Relaxed structures: Im-3m Fe(110) on Pnma CaSnO3(001)

8 cells of Fe(110) on 1 of CaSnO3(001), with [001] along [100]; the film is strained by −0.5% and −2.4% in the plane and +1.6% along its normal. The learned potential PET-MAD placed the film on the substrate, for up to three pairs of terminations. DFT then relaxed up to 6 Å on each side of the interface, with the rest of the substrate held and the rest of the film rigid, and the same atoms of each slab alone.

The interface (Ca14Fe48O42Sn14), relaxed in r2SCAN+rVV10:
118
Lattice="5.6828 0 0 0 7.8854 0 0 0 44.8" pbc="T T F"
O 1.856 0.077 7.233
O 1.857 3.865 7.233
O 5.346 5.914 7.447
Ca 2.968 5.916 7.713
Ca 2.935 1.973 7.982
O 5.314 1.972 8.243
Sn 0.146 4.022 8.177
Sn 0.145 7.806 8.175
O 3.999 4.301 9.161
O 4.001 7.527 9.16
O 1.009 4.285 9.972
O 1.01 7.541 9.971
O 2.567 1.97 10.254
Sn 2.828 3.944 10.847
Sn 2.829 7.883 10.846
Ca 0.265 1.972 10.942
Ca 5.336 5.914 10.86
O 3.052 5.915 11.42
O 4.504 0.44 11.973
O 4.503 3.503 11.973
O 1.7 0.425 12.541
O 1.7 3.517 12.541
O 0.218 5.914 13.058
Ca 3.147 1.971 13.55
Sn 0 0 13.627
Sn 0 3.943 13.627
Ca 2.535 5.914 13.705
O 5.465 1.971 14.197
O 3.982 4.368 14.714
O 3.982 7.46 14.714
O 1.141 4.368 15.296
O 1.141 7.46 15.296
O 2.624 1.971 15.813
Ca 5.377 5.914 16.305
Sn 2.841 0 16.382
Sn 2.841 3.943 16.382
Ca 0.306 1.971 16.46
O 3.059 5.914 16.952
O 4.542 0.425 17.469
O 4.542 3.517 17.469
O 1.7 0.425 18.051
O 1.7 3.517 18.051
O 0.218 5.914 18.568
Sn 0 0 19.137
Ca 3.147 1.971 19.06
Sn 0 3.943 19.137
Ca 2.535 5.914 19.215
O 5.465 1.971 19.707
O 3.982 4.368 20.224
O 3.982 7.46 20.224
O 1.118 4.386 20.786
O 1.119 7.467 20.812
O 2.613 1.971 21.305
Sn 2.803 3.922 21.838
Ca 5.392 5.92 21.815
Sn 2.824 0.014 21.89
Ca 0.216 1.95 22.026
O 3.06 5.911 22.332
O 4.429 0.426 23.167
O 4.353 3.537 23.187
O 1.535 3.515 23.444
O 1.586 0.47 23.487
O 0.284 5.881 24.07
Ca 2.952 2.027 24.501
Ca 2.677 5.643 24.493
Sn 0.014 3.97 24.817
Sn 0.075 7.8 24.809
O 2.554 4.012 26.035
O 2.521 7.026 26.163
O 3.904 1.586 26.445
Fe 4.019 3.538 27.374
Fe 1.164 3.558 27.389
Fe 4.004 7.47 27.414
Fe 5.505 1.55 27.51
Fe 2.63 5.487 27.495
Fe 1.145 7.442 27.452
Fe 5.387 5.508 27.601
Fe 2.494 1.554 27.717
Fe 2.572 3.542 29.531
Fe 5.417 3.55 29.504
Fe 5.41 7.476 29.522
Fe 1.125 1.571 29.609
Fe 4.014 1.573 29.614
Fe 1.157 5.513 29.555
Fe 3.997 5.511 29.566
Fe 2.574 7.484 29.557
Fe 2.57 1.575 31.607
Fe 5.419 1.576 31.605
Fe 4 3.547 31.585
Fe 1.15 3.552 31.585
Fe 2.574 5.516 31.587
Fe 5.416 5.515 31.584
Fe 1.15 7.482 31.591
Fe 4.001 7.487 31.591
Fe 1.156 1.572 33.632
Fe 3.997 1.572 33.632
Fe 2.576 3.543 33.632
Fe 5.418 3.543 33.632
Fe 1.156 5.515 33.632
Fe 3.997 5.515 33.632
Fe 2.576 7.486 33.632
Fe 5.418 7.486 33.632
Fe 2.576 1.572 35.682
Fe 5.418 1.572 35.682
Fe 1.156 3.543 35.682
Fe 3.997 3.543 35.682
Fe 2.576 5.515 35.682
Fe 5.418 5.515 35.682
Fe 1.156 7.486 35.682
Fe 3.997 7.486 35.682
Fe 1.156 1.572 37.732
Fe 3.997 1.572 37.732
Fe 2.576 3.543 37.732
Fe 5.418 3.543 37.732
Fe 1.156 5.515 37.732
Fe 3.997 5.515 37.732
Fe 2.576 7.486 37.732
Fe 5.418 7.486 37.732

The strained slab of Im-3m Fe(110) alone (Fe48), relaxed in r2SCAN+rVV10:
48
Lattice="5.6828 0 0 0 7.8854 0 0 0 24" pbc="T T F"
Fe 0.01 1.054 6.892
Fe 2.851 1.054 6.892
Fe 1.431 3.026 6.892
Fe 4.272 3.026 6.892
Fe 0.01 4.997 6.892
Fe 2.851 4.997 6.892
Fe 1.431 6.968 6.892
Fe 4.272 6.968 6.892
Fe 1.431 1.054 8.92
Fe 4.272 1.054 8.92
Fe 0.01 3.026 8.92
Fe 2.851 3.026 8.92
Fe 1.431 4.997 8.92
Fe 4.272 4.997 8.92
Fe 0.01 6.968 8.92
Fe 2.851 6.968 8.92
Fe 0.01 1.054 10.969
Fe 2.851 1.054 10.969
Fe 1.431 3.026 10.969
Fe 4.272 3.026 10.969
Fe 0.01 4.997 10.969
Fe 2.851 4.997 10.969
Fe 1.431 6.968 10.969
Fe 4.272 6.968 10.969
Fe 1.431 1.054 13.025
Fe 4.272 1.054 13.025
Fe 0.01 3.026 13.025
Fe 2.851 3.026 13.025
Fe 1.431 4.997 13.025
Fe 4.272 4.997 13.025
Fe 0.01 6.968 13.025
Fe 2.851 6.968 13.025
Fe 0.01 1.054 15.075
Fe 2.851 1.054 15.075
Fe 1.431 3.026 15.075
Fe 4.272 3.026 15.075
Fe 0.01 4.997 15.075
Fe 2.851 4.997 15.075
Fe 1.431 6.968 15.075
Fe 4.272 6.968 15.075
Fe 1.431 1.054 17.125
Fe 4.272 1.054 17.125
Fe 0.01 3.026 17.125
Fe 2.851 3.026 17.125
Fe 1.431 4.997 17.125
Fe 4.272 4.997 17.125
Fe 0.01 6.968 17.125
Fe 2.851 6.968 17.125
